Relaxed structures from a DFT study of these cases:
- tetrakis(dimethylamido)hafnium adsorbed on a full inhibitor layer of iodoethane (bound by EtI → C2H4* + I* + ½ H2; 2.5 per nm²) on bare Ru(0001)
- the reaction Hf(NMe2)4 → C8H23HfN4* + H* (by C-H scission; Hf(NMe2)4 = tetrakis(dimethylamido)hafnium) at a full inhibitor layer of iodoethane (bound by EtI → C2H4* + I* + ½ H2; 2.5 per nm²) on bare Ru(0001)
- the reaction [I]* + Hf(NMe2)4 → NMe2* + [I]Hf(NMe2)3 (Hf(NMe2)4 = tetrakis(dimethylamido)hafnium) at a full inhibitor layer of iodoethane (bound by EtI → C2H4* + I* + ½ H2; 2.5 per nm²) on bare Ru(0001)
- the reaction Hf(NMe2)4 → Hf(NMe2)3* + NMe2* (Hf(NMe2)4 = tetrakis(dimethylamido)hafnium) at a full inhibitor layer of iodoethane (bound by EtI → C2H4* + I* + ½ H2; 2.5 per nm²) on bare Ru(0001)
- tetrakis(dimethylamido)hafnium adsorbed on a full inhibitor layer of iodoethane (bound by EtI → C2H4* + I* + ½ H2; 2.5 per nm²), less one molecule per cell, on bare Ru(0001)
- the reaction Hf(NMe2)4 → C8H23HfN4* + H* (by C-H scission; Hf(NMe2)4 = tetrakis(dimethylamido)hafnium) at a full inhibitor layer of iodoethane (bound by EtI → C2H4* + I* + ½ H2; 2.5 per nm²), less one molecule per cell, on bare Ru(0001)
- the reaction Hf(NMe2)4 → Hf(NMe2)3* + NMe2* (Hf(NMe2)4 = tetrakis(dimethylamido)hafnium) at a full inhibitor layer of iodoethane (bound by EtI → C2H4* + I* + ½ H2; 2.5 per nm²), less one molecule per cell, on bare Ru(0001)
- the reaction [I]* + Hf(NMe2)4 → NMe2* + [I]Hf(NMe2)3* (Hf(NMe2)4 = tetrakis(dimethylamido)hafnium) at a full inhibitor layer of iodoethane (bound by EtI → C2H4* + I* + ½ H2; 2.5 per nm²), less one molecule per cell, on bare Ru(0001)

They can include metastable forms and reference structures, such as a clean host or a free molecule. Learned potentials proposed many of the starting structures, and made any amorphous part.

A slab (C14H36HfI3N4Ru100), relaxed in r2SCAN+rVV10 with the first 50 atoms held:
158
Lattice="13.485 0 0 -6.7425 11.6784 0 0 0 27.5" pbc="T T F"
Ru 0 1.557 6
Ru 2.697 1.557 6
Ru 5.394 1.557 6
Ru 8.091 1.557 6
Ru 10.788 1.557 6
Ru -1.349 3.893 6
Ru 1.348 3.893 6
Ru 4.045 3.893 6
Ru 6.742 3.893 6
Ru 9.439 3.893 6
Ru -2.697 6.229 6
Ru 0 6.229 6
Ru 2.697 6.229 6
Ru 5.394 6.229 6
Ru 8.091 6.229 6
Ru -4.046 8.564 6
Ru -1.349 8.564 6
Ru 1.348 8.564 6
Ru 4.045 8.564 6
Ru 6.742 8.564 6
Ru -5.394 10.9 6
Ru -2.697 10.9 6
Ru 0 10.9 6
Ru 2.697 10.9 6
Ru 5.394 10.9 6
Ru 1.348 0.779 8.126
Ru 4.045 0.779 8.126
Ru 6.742 0.779 8.126
Ru 9.439 0.779 8.126
Ru 12.136 0.779 8.126
Ru 0 3.114 8.126
Ru 2.697 3.114 8.126
Ru 5.394 3.114 8.126
Ru 8.091 3.114 8.126
Ru 10.788 3.114 8.126
Ru -1.349 5.45 8.126
Ru 1.348 5.45 8.126
Ru 4.045 5.45 8.126
Ru 6.742 5.45 8.126
Ru 9.439 5.45 8.126
Ru -2.697 7.786 8.126
Ru 0 7.786 8.126
Ru 2.697 7.786 8.126
Ru 5.394 7.786 8.126
Ru 8.091 7.786 8.126
Ru -4.046 10.121 8.126
Ru -1.349 10.121 8.126
Ru 1.348 10.121 8.126
Ru 4.045 10.121 8.126
Ru 6.742 10.121 8.126
Ru 5.392 1.549 10.249
Ru 8.099 1.539 10.247
Ru -0.009 1.568 10.23
Ru 10.779 1.552 10.25
Ru -1.351 3.884 10.249
Ru 4.029 3.899 10.249
Ru 6.739 3.899 10.242
Ru 9.449 3.893 10.242
Ru -2.698 6.222 10.245
Ru 2.696 6.214 10.238
Ru 5.396 6.223 10.243
Ru 8.1 6.225 10.249
Ru 4.041 8.563 10.228
Ru -5.409 10.889 10.221
Ru 2.698 1.556 10.254
Ru 1.35 3.906 10.259
Ru 0.018 6.211 10.266
Ru -4.054 8.578 10.251
Ru -1.352 8.583 10.25
Ru 1.357 8.563 10.251
Ru 6.748 8.576 10.251
Ru -2.696 10.881 10.262
Ru 0.01 10.887 10.271
Ru 2.698 10.894 10.264
Ru 5.397 10.912 10.253
Ru 9.43 0.745 12.286
Ru 1.328 0.78 12.262
Ru 4.062 0.769 12.286
Ru 6.759 0.789 12.293
Ru -0.023 3.132 12.285
Ru 5.406 3.115 12.27
Ru 8.101 3.094 12.269
Ru 10.792 3.101 12.305
Ru -1.351 5.446 12.293
Ru 6.79 5.45 12.331
Ru 9.445 5.428 12.293
Ru -2.688 7.795 12.266
Ru 0.007 7.772 12.294
Ru 2.723 7.811 12.272
Ru 5.365 7.83 12.296
Ru 8.088 7.764 12.29
Ru -1.349 10.134 12.304
Ru 4.051 10.096 12.284
Ru 6.747 10.11 12.285
Ru 12.114 0.79 12.417
Ru 2.71 3.008 12.417
Ru 3.969 5.437 12.382
Ru 1.389 5.477 12.434
Ru 1.356 10.097 12.438
Ru -4.081 10.095 12.464
H 5.375 6.175 13.219
H 1.562 0.747 14.147
C 1.906 1.834 14.143
C 12.005 2.269 14.107
H 3.941 1.033 14.239
C 3.337 1.989 14.21
H 11.054 2.829 14.333
C -5.276 9.801 14.335
H -0.628 2.9 14.413
C 3.363 5.513 14.42
H -0.987 9.777 14.435
C 12.018 0.883 14.544
N 1.919 5.76 14.546
I -1.407 6.969 14.501
I 6.798 2.445 14.557
I 8.198 6.039 14.628
H 7.914 8.796 14.608
N 1.118 10.045 14.63
C -3.909 10.158 14.602
H -6.055 10.54 14.554
H 8.743 0.311 14.738
H 5.585 8.283 14.714
H 4.689 9.804 14.654
H 1.262 2.375 14.822
H 3.956 6.327 14.842
H 3.788 2.672 14.923
H 3.651 4.594 14.938
H 11.101 0.5 14.974
Hf 1.954 7.995 15.001
H -3.277 9.37 15
H -3.691 11.135 15.019
H -0.494 11.372 15.045
H 12.908 0.539 15.066
C -0.256 10.308 15.072
C 4.952 8.975 15.324
H 3.029 10.664 15.293
C 2.004 11.028 15.276
H 1.779 3.882 15.496
H 0.266 4.805 15.468
C 1.35 4.879 15.57
N 3.801 8.323 15.874
H 5.606 9.38 16.113
H -0.423 9.926 16.088
H 1.689 11.226 16.307
H 1.588 5.253 16.572
H 4.991 6.776 16.71
N 1.052 7.862 16.889
H -0.326 6.253 16.97
C 4.214 7.5 17.005
H 3.371 6.94 17.409
H 2.319 9.467 17.458
C 0.016 7.099 17.557
H -0.863 7.723 17.786
H 4.636 8.121 17.807
C 1.48 8.888 17.838
H 0.66 9.582 18.083
H 0.384 6.707 18.518
H 1.797 8.428 18.786

A slab (C14H36HfI3N4Ru100), relaxed in r2SCAN+rVV10 with the first 50 atoms held:
158
Lattice="13.485 0 0 -6.7425 11.6784 0 0 0 27.5" pbc="T T F"
Ru 0 1.557 6
Ru 2.697 1.557 6
Ru 5.394 1.557 6
Ru 8.091 1.557 6
Ru 10.788 1.557 6
Ru -1.349 3.893 6
Ru 1.348 3.893 6
Ru 4.045 3.893 6
Ru 6.742 3.893 6
Ru 9.439 3.893 6
Ru -2.697 6.229 6
Ru 0 6.229 6
Ru 2.697 6.229 6
Ru 5.394 6.229 6
Ru 8.091 6.229 6
Ru -4.046 8.564 6
Ru -1.349 8.564 6
Ru 1.348 8.564 6
Ru 4.045 8.564 6
Ru 6.742 8.564 6
Ru -5.394 10.9 6
Ru -2.697 10.9 6
Ru 0 10.9 6
Ru 2.697 10.9 6
Ru 5.394 10.9 6
Ru 1.348 0.779 8.126
Ru 4.045 0.779 8.126
Ru 6.742 0.779 8.126
Ru 9.439 0.779 8.126
Ru 12.136 0.779 8.126
Ru 0 3.114 8.126
Ru 2.697 3.114 8.126
Ru 5.394 3.114 8.126
Ru 8.091 3.114 8.126
Ru 10.788 3.114 8.126
Ru -1.349 5.45 8.126
Ru 1.348 5.45 8.126
Ru 4.045 5.45 8.126
Ru 6.742 5.45 8.126
Ru 9.439 5.45 8.126
Ru -2.697 7.786 8.126
Ru 0 7.786 8.126
Ru 2.697 7.786 8.126
Ru 5.394 7.786 8.126
Ru 8.091 7.786 8.126
Ru -4.046 10.121 8.126
Ru -1.349 10.121 8.126
Ru 1.348 10.121 8.126
Ru 4.045 10.121 8.126
Ru 6.742 10.121 8.126
Ru 8.099 1.541 10.247
Ru -0.009 1.567 10.23
Ru 5.394 1.55 10.244
Ru 10.781 1.553 10.247
Ru -1.351 3.883 10.249
Ru 9.448 3.895 10.246
Ru -2.7 6.221 10.247
Ru 2.694 6.214 10.229
Ru 5.393 6.224 10.245
Ru 8.102 6.227 10.239
Ru 4.042 8.565 10.229
Ru -5.41 10.887 10.224
Ru 2.7 1.556 10.255
Ru 1.353 3.909 10.262
Ru 4.033 3.897 10.257
Ru 6.74 3.9 10.251
Ru 0.016 6.211 10.266
Ru -4.053 8.578 10.252
Ru -1.352 8.582 10.252
Ru 1.357 8.562 10.252
Ru 6.747 8.576 10.253
Ru -2.695 10.881 10.262
Ru 0.009 10.885 10.27
Ru 2.7 10.892 10.265
Ru 5.398 10.911 10.255
Ru 9.434 0.745 12.282
Ru 1.332 0.777 12.26
Ru 4.062 0.769 12.285
Ru 6.763 0.783 12.29
Ru -0.021 3.134 12.285
Ru 5.412 3.092 12.299
Ru 8.115 3.085 12.277
Ru 10.792 3.101 12.306
Ru -1.352 5.443 12.293
Ru 9.439 5.428 12.298
Ru 6.767 5.486 12.317
Ru -2.69 7.795 12.268
Ru 0.006 7.771 12.296
Ru 2.731 7.808 12.268
Ru 5.362 7.805 12.284
Ru 8.083 7.76 12.286
Ru -1.349 10.131 12.305
Ru 4.044 10.1 12.287
Ru 6.751 10.115 12.286
Ru 12.117 0.79 12.422
Ru 2.694 2.999 12.424
Ru 1.388 5.478 12.433
Ru 3.979 5.458 12.374
Ru 1.354 10.095 12.436
Ru -4.079 10.093 12.464
H 5.359 4.736 13.25
C 12.01 2.263 14.11
H 1.57 0.762 14.152
H 3.948 1.04 14.245
C 1.916 1.847 14.153
C 3.348 1.998 14.216
H 11.06 2.82 14.338
C -5.274 9.811 14.334
H -0.622 2.897 14.409
C 3.373 5.553 14.398
H -0.976 9.774 14.45
C 12.031 0.878 14.549
N 1.931 5.785 14.54
I -1.414 6.961 14.506
I 6.852 2.373 14.573
I 8.139 6.05 14.619
H 5.538 8.182 14.565
H 7.909 8.808 14.608
H 4.752 9.771 14.63
N 1.128 10.043 14.63
C -3.904 10.159 14.601
H -6.046 10.557 14.555
H 8.797 0.29 14.737
H 1.273 2.387 14.834
H 3.978 6.397 14.752
H 3.803 2.685 14.924
H 11.118 0.489 14.983
H 3.682 4.666 14.956
Hf 1.977 8.007 14.995
H -3.277 9.367 14.999
H -3.678 11.134 15.018
H 12.925 0.538 15.068
C -0.243 10.298 15.088
H -0.485 11.36 15.077
C 4.995 8.897 15.249
H 3.049 10.624 15.299
C 2.031 11.009 15.277
H 1.821 3.906 15.49
H 0.298 4.81 15.472
C 1.381 4.897 15.569
N 3.844 8.31 15.857
H 5.74 9.212 15.996
H -0.399 9.902 16.101
H 1.716 11.217 16.307
H 1.619 5.274 16.57
H 4.999 6.724 16.675
N 1.094 7.873 16.89
H -0.295 6.275 16.97
C 4.26 7.479 16.984
H 3.406 6.956 17.415
H 2.382 9.463 17.458
C 0.053 7.117 17.559
H -0.822 7.747 17.789
H 4.726 8.091 17.768
C 1.535 8.895 17.839
H 0.725 9.599 18.085
H 0.419 6.721 18.519
H 1.848 8.43 18.786

A slab (C6H12I3Ru100), relaxed in r2SCAN+rVV10 with the first 50 atoms held:
121
Lattice="13.485 0 0 -6.7425 11.6784 0 0 0 22.5" pbc="T T F"
Ru 0 1.557 6
Ru 2.697 1.557 6
Ru 5.394 1.557 6
Ru 8.091 1.557 6
Ru 10.788 1.557 6
Ru -1.349 3.893 6
Ru 1.348 3.893 6
Ru 4.045 3.893 6
Ru 6.742 3.893 6
Ru 9.439 3.893 6
Ru -2.697 6.229 6
Ru 0 6.229 6
Ru 2.697 6.229 6
Ru 5.394 6.229 6
Ru 8.091 6.229 6
Ru -4.046 8.564 6
Ru -1.349 8.564 6
Ru 1.348 8.564 6
Ru 4.045 8.564 6
Ru 6.742 8.564 6
Ru -5.394 10.9 6
Ru -2.697 10.9 6
Ru 0 10.9 6
Ru 2.697 10.9 6
Ru 5.394 10.9 6
Ru 1.348 0.779 8.126
Ru 4.045 0.779 8.126
Ru 6.742 0.779 8.126
Ru 9.439 0.779 8.126
Ru 12.136 0.779 8.126
Ru 0 3.114 8.126
Ru 2.697 3.114 8.126
Ru 5.394 3.114 8.126
Ru 8.091 3.114 8.126
Ru 10.788 3.114 8.126
Ru -1.349 5.45 8.126
Ru 1.348 5.45 8.126
Ru 4.045 5.45 8.126
Ru 6.742 5.45 8.126
Ru 9.439 5.45 8.126
Ru -2.697 7.786 8.126
Ru 0 7.786 8.126
Ru 2.697 7.786 8.126
Ru 5.394 7.786 8.126
Ru 8.091 7.786 8.126
Ru -4.046 10.121 8.126
Ru -1.349 10.121 8.126
Ru 1.348 10.121 8.126
Ru 4.045 10.121 8.126
Ru 6.742 10.121 8.126
Ru -0.003 1.549 10.24
Ru 2.695 1.552 10.243
Ru 1.343 3.895 10.241
Ru 4.036 3.895 10.241
Ru 1.358 8.569 10.244
Ru -2.689 10.901 10.209
Ru 0.006 10.883 10.244
Ru 2.694 10.889 10.246
Ru 5.402 10.901 10.241
Ru 10.795 1.55 10.264
Ru 5.38 1.561 10.254
Ru 8.089 1.553 10.251
Ru -1.354 3.882 10.259
Ru 6.737 3.893 10.262
Ru 9.445 3.892 10.269
Ru -2.7 6.223 10.256
Ru 0.008 6.226 10.253
Ru 2.695 6.221 10.253
Ru 5.38 6.226 10.256
Ru 8.089 6.231 10.25
Ru -4.051 8.581 10.268
Ru -1.349 8.573 10.26
Ru 4.046 8.562 10.263
Ru 6.739 8.574 10.25
Ru -5.398 10.897 10.265
Ru 9.426 0.721 12.305
Ru 1.31 0.78 12.307
Ru 4.033 0.752 12.29
Ru 6.753 0.768 12.293
Ru 0.022 3.125 12.288
Ru 5.381 3.117 12.299
Ru 8.081 3.096 12.295
Ru 10.812 3.113 12.324
Ru -1.34 5.445 12.302
Ru 9.422 5.447 12.316
Ru 1.378 5.474 12.285
Ru 4.029 5.468 12.294
Ru 6.727 5.463 12.311
Ru -2.681 7.773 12.288
Ru 0.03 7.782 12.314
Ru 2.713 7.784 12.3
Ru 5.357 7.8 12.295
Ru 8.068 7.797 12.307
Ru -1.339 10.129 12.31
Ru 1.34 10.093 12.286
Ru 4.057 10.085 12.291
Ru 6.723 10.134 12.299
Ru 12.057 0.794 12.434
Ru 2.693 3.113 12.397
Ru -4.064 10.122 12.414
C 1.488 2.457 14.123
C -2.82 10.837 14.066
C 10.774 0.591 14.196
H 9.644 0.705 14.25
H 3.982 0.251 14.317
C 11.506 1.839 14.25
H 10.856 2.763 14.314
H -1.837 10.358 14.326
H 1.39 1.381 14.395
H 0.554 3.003 14.376
C 2.71 3.126 14.525
C -4.003 10.146 14.543
I 6.743 2.289 14.56
I 8.032 6.256 14.559
I -1.304 6.989 14.555
H 4.313 11.436 14.836
H 12.339 1.945 14.939
H 3.499 2.529 14.97
H 2.621 4.12 14.953
H -3.868 9.165 14.986
H -4.786 10.738 15.007
